Relaxed structures: amorphous Zn64W20Si16 oxide

A learned potential made each cell by melting and quenching, and DFT then relaxed it at 0 K.

A cell of the glass, with its volume free (O61Si6W8Zn25), relaxed in r2SCAN+rVV10:
100
Lattice="10.7837 0 0 0 10.7837 0 0 0 10.7837" pbc="T T T"
O 0.476 2.653 0.145
O 7.989 5.117 0.715
O 1.989 10.483 0.697
Si 9.045 6.324 0.817
O 6.238 7.989 0.828
Zn 6.302 10.089 0.807
Si 3.36 9.663 0.906
O 3.192 2.25 0.96
O 5.556 3.571 1.093
O 10.6 6.075 1.139
W 4.871 1.952 1.336
Zn 3.118 6.554 1.252
O 9.492 9.577 1.583
O 4.481 10.573 1.704
Zn 0.474 10.436 1.818
O 6.732 0.973 1.904
O 3.249 8.369 1.898
Zn 8.675 0.522 2.142
Zn 0.519 2.82 2.061
O 8.434 7.171 2.102
Zn 6.86 4.54 2.164
O 2.105 5.37 2.203
Si 6.813 7.485 2.234
Si 0.578 5.698 2.566
O 10.384 1.239 2.708
O 6.07 6.18 2.86
O 10.563 4.362 3.066
O 4.803 1.946 3.241
Zn 9.962 8.473 3.203
O 6.583 8.783 3.175
O 2.158 2.792 3.285
O 7.311 3.139 3.367
Zn 4.538 9.144 3.435
O 0.43 6.979 3.549
O 0.874 9.706 3.663
W 6.546 1.64 3.933
O 7.906 0.372 4.132
Zn 1.896 8.163 4.31
Zn 0.447 0.572 4.486
O 4.187 4.345 4.552
Zn 5.035 6.077 4.554
O 3.798 7.68 4.598
O 5.494 10.485 4.596
Zn 10.344 3.549 4.792
O 8.808 8.706 4.752
W 2.715 3.374 4.856
W 7.188 9.376 5.07
O 0.755 2.202 5.381
O 6.106 2.052 5.618
O 8.552 3.018 5.595
O 1.697 4.671 5.584
O 6.701 5.313 5.735
O 6.282 7.931 5.709
O 9.783 5.223 5.884
Zn 4.463 0.505 6.108
O 3.231 2.06 6.064
O 1.034 7.979 6.113
W 8.153 4.553 6.448
Zn 0.668 6.095 6.354
Zn 4.274 8.114 6.515
O 7.346 10.263 6.621
O 3.448 9.798 6.759
O 0.551 10.619 6.802
Zn 1.451 1.597 7.128
Zn 7.258 1.673 7.142
O 4.036 6.093 7.366
Zn 6.552 6.808 7.568
W 0.383 8.986 7.557
O 8.36 6.242 7.735
O 5.479 0.867 7.887
O 7.597 3.625 7.923
O 8.789 1.132 8.102
O 0.191 6.83 8.163
O 5.57 8.298 8.214
O 9.506 8.966 8.218
O 0.306 2.52 8.413
Zn 6.635 9.932 8.421
Zn 3.257 9.868 8.619
O 4.672 3.306 8.668
Si 9.583 6.377 8.821
O 3.004 1.176 8.885
Si 4.567 1.713 8.932
W 4.148 5.142 8.875
O 1.487 9.083 8.932
O 2.436 4.603 9.114
O 6.02 5.481 9.161
O 9.745 4.883 9.412
W 9.756 1.72 9.467
Zn 0.712 4.147 9.673
Zn 7.614 4.235 9.797
Zn 5.275 7.715 10.016
O 7.413 10.089 10.093
O 10.348 0.195 10.185
O 9.068 7.227 10.196
O 3.915 6.313 10.34
O 4.03 9.305 10.263
O 5.256 1.312 10.365
Zn 9.139 9.34 10.351
Zn 1.875 1.402 10.492
O 8.498 2.523 10.452

A cell of the glass, with its volume free (O61Si6W8Zn25), relaxed in r2SCAN+rVV10:
100
Lattice="10.9896 0 0 0 10.9896 0 0 0 10.9896" pbc="T T T"
O 0.512 4.909 0.062
O 1.969 6.955 0.165
O 10.246 7.767 0.187
Zn 10.334 3.435 0.433
Zn 9.516 9.547 0.397
O 7.132 2.111 0.546
Si 7.181 3.771 0.473
O 0.049 10.758 0.521
Zn 2.596 5.086 0.57
O 2.333 1.085 0.781
O 8.683 4.235 0.946
O 6.243 10.664 1.255
W 2.919 8.185 1.52
Zn 5.729 6.263 1.606
O 6.286 4.403 1.68
W 0.818 0.745 1.823
Si 6.602 1.174 1.788
O 10.906 2.255 1.845
Zn 3.571 2.133 1.905
O 3.876 6.678 1.898
O 2.636 3.854 2.064
O 8.686 9.333 2.084
O 7.527 6.796 2.212
O 5.305 1.823 2.525
O 1.48 8.467 2.484
O 4.082 9.234 2.516
Zn 8.027 4.936 2.662
O 7.646 1.07 3.045
Si 8.299 8.012 2.954
Zn 5.97 9.714 3.076
O 2.412 0.987 3.229
O 0.093 10.767 3.202
Zn 9.044 10.837 3.388
Si 2.35 4.144 3.638
O 9.671 7.468 3.647
O 1.901 5.706 3.841
Zn 3.461 10.515 3.906
O 7.235 8.612 4.059
Zn 0.162 8.908 4.085
O 1.109 3.266 4.263
Zn 5.983 1.547 4.417
O 3.641 3.629 4.519
O 8.431 4.667 4.48
O 5.234 10.771 4.634
Zn 2.287 1.866 4.986
Zn 9.496 6.21 5.081
O 9.623 10.017 5.068
O 2.206 9.854 5.225
Si 1.47 6.164 5.347
O 9.331 2.367 5.416
O 0.948 7.68 5.433
O 6.622 2.865 5.559
Si 8.119 3.463 5.575
Zn 10.887 3.489 5.749
Zn 8.156 8.995 5.814
O 0.123 5.385 5.892
Zn 10.038 0.624 6.004
O 5.101 8.461 6.205
O 1.072 1.006 6.339
Zn 3.99 4.237 6.348
O 2.79 5.896 6.277
O 7.099 10.537 6.472
O 9.005 7.393 6.625
O 3.889 0.219 6.811
W 5.387 10.116 6.835
O 2.737 2.809 6.909
Zn 3.751 7.374 6.941
W 1.931 10.291 6.943
O 8.254 4.189 7.04
Zn 10.844 7.744 7.12
O 0.355 9.588 7.308
O 0.03 3.079 7.74
Zn 8.342 5.987 7.801
O 9.666 0.453 7.891
O 2.875 8.984 7.86
Zn 6.708 3.44 7.964
O 4.905 4.081 8.049
W 1.557 2.279 8.13
O 6.498 6.235 8.143
O 7.217 1.69 8.595
O 5.571 9.877 8.608
O 1.858 0.465 8.677
O 0.824 7.142 8.748
O 3.91 6.705 8.774
W 8.714 0.999 9.252
O 9.529 5.863 9.332
W 5.337 5.791 9.457
Zn 2.581 7.956 9.506
Zn 4.275 2.923 9.621
O 2.176 3.045 9.597
O 6.757 4.268 9.974
O 4.641 1.168 10.14
O 9.741 2.163 10.105
W 10.938 6.455 10.215
O 8.242 10.509 10.214
Zn 3.06 0.119 10.259
Zn 5.969 10.746 10.297
O 4.21 4.655 10.555
O 5.836 6.905 10.744
O 3.089 9.262 10.961

A cell of the glass, with its volume free (O60Si7W7Zn25), relaxed in r2SCAN+rVV10:
99
Lattice="10.8269 0 0 0 10.8269 0 0 0 10.8269" pbc="T T T"
Zn 6.478 4.56 0.047
Zn 3.736 8.772 0.05
O 8.386 0.152 0.065
O 7.692 3.04 0.054
O 10.051 5.748 0.128
O 5.755 8.903 0.102
Zn 0.46 1.767 0.224
Zn 9.799 9.545 0.153
O 3.973 6.777 0.377
O 4.97 1.788 0.466
O 6.92 6.334 0.586
Zn 0.846 4.785 0.73
O 2.423 2.349 0.77
O 0.477 10.728 0.827
O 10.635 3.1 1.366
Zn 8.676 5.947 1.486
Zn 6.452 8.026 1.75
O 5.669 4.054 1.814
O 2.717 9.092 1.776
Si 5.312 2.43 1.913
Zn 4.52 5.759 1.883
Zn 7.897 0.414 2.003
O 9.894 8.988 2.15
O 6.668 1.782 2.5
O 8.745 4.356 2.674
O 0.408 5.154 2.654
W 0.319 10.672 2.681
Si 10.274 3.823 2.774
O 8.043 7.143 2.822
O 7.373 9.555 2.772
O 4.797 7.666 2.914
O 3.231 4.911 3.017
O 9.61 0.622 3.117
O 1.451 1.149 3.119
O 4.152 2.373 3.062
Si 8.651 8.592 3.183
Zn 7.234 3.502 3.305
W 3.286 8.555 3.367
Si 3.846 3.726 3.925
O 1.045 9.525 3.94
Zn 1.578 5.435 4.1
O 2.295 7.281 4.103
O 10.535 3.088 4.209
O 3.761 9.97 4.436
O 5.261 4.28 4.565
Zn 1.371 2.189 4.727
O 9.139 8.665 4.735
O 2.746 3.505 5.103
O 7.401 3.019 5.191
Zn 0.117 8.656 5.456
Zn 5.296 9.499 5.623
Zn 9.235 2.945 5.699
Si 6.026 3.556 5.855
O 7.095 9.993 5.892
O 1.092 5.789 5.953
O 4.405 7.766 6.059
Zn 2.654 10.259 6.185
O 1.738 1.132 6.393
O 4.983 2.455 6.364
Zn 2.626 6.945 6.387
O 7.442 7.084 6.401
O 9.617 4.662 6.549
O 1.667 8.655 6.644
O 9.864 1.522 6.828
Zn 5.491 6.424 6.8
W 8.057 8.722 6.767
O 6.273 4.725 6.94
Si 0.287 4.948 7.099
O 9.806 8.768 7.143
Zn 3.144 3.495 7.164
O 4.348 10.315 7.232
O 1.02 3.5 7.398
Zn 8.062 5.24 7.481
Zn 5.218 1.135 7.703
O 3.288 5.465 7.687
W 0.532 1.381 7.826
Zn 4.204 8.625 8.093
O 7.997 3.191 8.223
O 0.14 5.946 8.412
O 7.375 8.964 8.449
O 0.549 10.535 8.355
Zn 0.995 8.587 8.521
O 3.945 2.351 8.711
O 5.181 7.036 8.695
O 6.747 0.931 8.903
O 8.412 6.389 8.989
O 2.758 7.847 9.212
O 1.6 1.856 9.341
O 9.978 1.814 9.429
W 8.146 2.024 9.506
W 3.597 5.883 9.55
Si 9.932 6.552 9.55
Zn 6.754 7.347 9.745
O 10.379 8.116 9.811
O 4.854 4.644 9.851
Zn 6.792 10.164 10.036
O 2.151 5.059 10.235
O 3.353 10.653 10.197
W 3.346 1.603 10.279

A cell of the glass, with its volume free (O61Si6W8Zn25), relaxed in r2SCAN+rVV10:
100
Lattice="10.749 0 0 0 10.749 0 0 0 10.749" pbc="T T T"
Zn 0.571 3.693 0.037
O 4.678 5.588 0.037
W 5.519 3.918 0.19
O 9.332 3.651 0.314
Zn 6.613 0.758 0.429
Zn 1.179 0.139 0.488
O 0.193 1.758 0.455
O 9.727 7.455 0.638
Si 9.361 2.086 0.721
Zn 8.695 5.471 0.802
O 6.712 8.15 0.838
O 4.151 8.334 1.139
O 6.399 2.551 1.156
O 1.589 4.661 1.214
Zn 8.654 9.026 1.314
Zn 3.612 1.745 1.374
O 6.823 5.135 1.494
O 4.816 0.164 1.629
Zn 3.382 5.608 1.559
O 4.198 3.668 1.689
O 7.251 10.288 1.819
Zn 2.352 8.546 1.912
W 5.554 9.283 1.903
O 8.923 1.733 2.246
O 9.969 5.574 2.3
O 1.898 10.353 2.316
Si 0.831 5.468 2.426
O 1.816 6.792 2.376
Zn 7.243 2.426 3.028
Si 6.266 5.421 3.011
O 4.758 6.072 3.011
O 9.654 9.182 3.087
O 3.098 1.805 3.252
Zn 9.666 0.352 3.417
O 5.44 8.84 3.61
Si 2.073 0.592 3.655
Zn 4.191 3.347 3.687
O 0.585 1.258 3.811
O 6.126 3.956 3.778
O 1.021 4.546 3.769
O 7.269 6.376 3.865
Zn 9.092 5.572 4.108
Zn 10.556 2.958 4.175
O 8.832 3.694 4.403
Si 9.66 8.519 4.557
O 10.315 7.012 4.71
O 6.654 1.568 4.75
Zn 4.061 6.328 4.79
O 2.538 7.576 4.86
O 2.606 10.54 4.934
Zn 6.489 7.912 4.978
O 8.95 0.474 5.239
O 3.694 4.424 5.255
O 8.225 8.647 5.299
Zn 7.319 3.4 5.527
Zn 1.815 4.56 5.485
O 0.063 9.17 5.567
W 1.197 7.694 5.991
O 5.931 10.046 5.991
Zn 4.083 10.351 5.971
W 7.386 0.436 6.115
O 0.613 3.103 6.098
O 5.112 7.214 6.206
O 1.109 5.972 6.675
Zn 4.709 3.998 6.926
O 6.597 4.476 6.924
O 8.606 6.446 6.913
O 7.295 1.829 7.246
Zn 8.533 8.347 7.257
O 4.473 2.19 7.425
O 1.905 8.405 7.435
O 8.021 10.118 7.694
W 0.505 2.628 7.826
O 3.862 5.551 7.84
Si 4.918 6.818 7.78
O 9.115 3.872 7.916
O 3.612 10.444 7.949
O 1.998 1.764 8.096
W 7.95 5.299 8.104
O 10.053 1.387 8.234
Zn 2.065 5.635 8.471
O 6.356 6.506 8.502
O 10.071 8.312 8.476
W 4.014 1.217 8.886
Zn 7.968 2.525 8.892
O 0.939 4.043 8.921
O 4.423 7.917 8.866
Zn 2.903 8.989 9.054
Zn 9.17 10.618 9.138
O 5.58 0.659 9.545
O 6.82 4.023 9.616
O 8.595 5.963 9.637
O 1.139 6.647 9.767
O 4.368 3.017 9.875
W 0.045 8.042 10.084
O 2.922 0.992 10.444
O 8.368 1.318 10.369
Zn 5.614 7.239 10.353
O 1.645 9.061 10.517
O 10.017 9.855 10.686
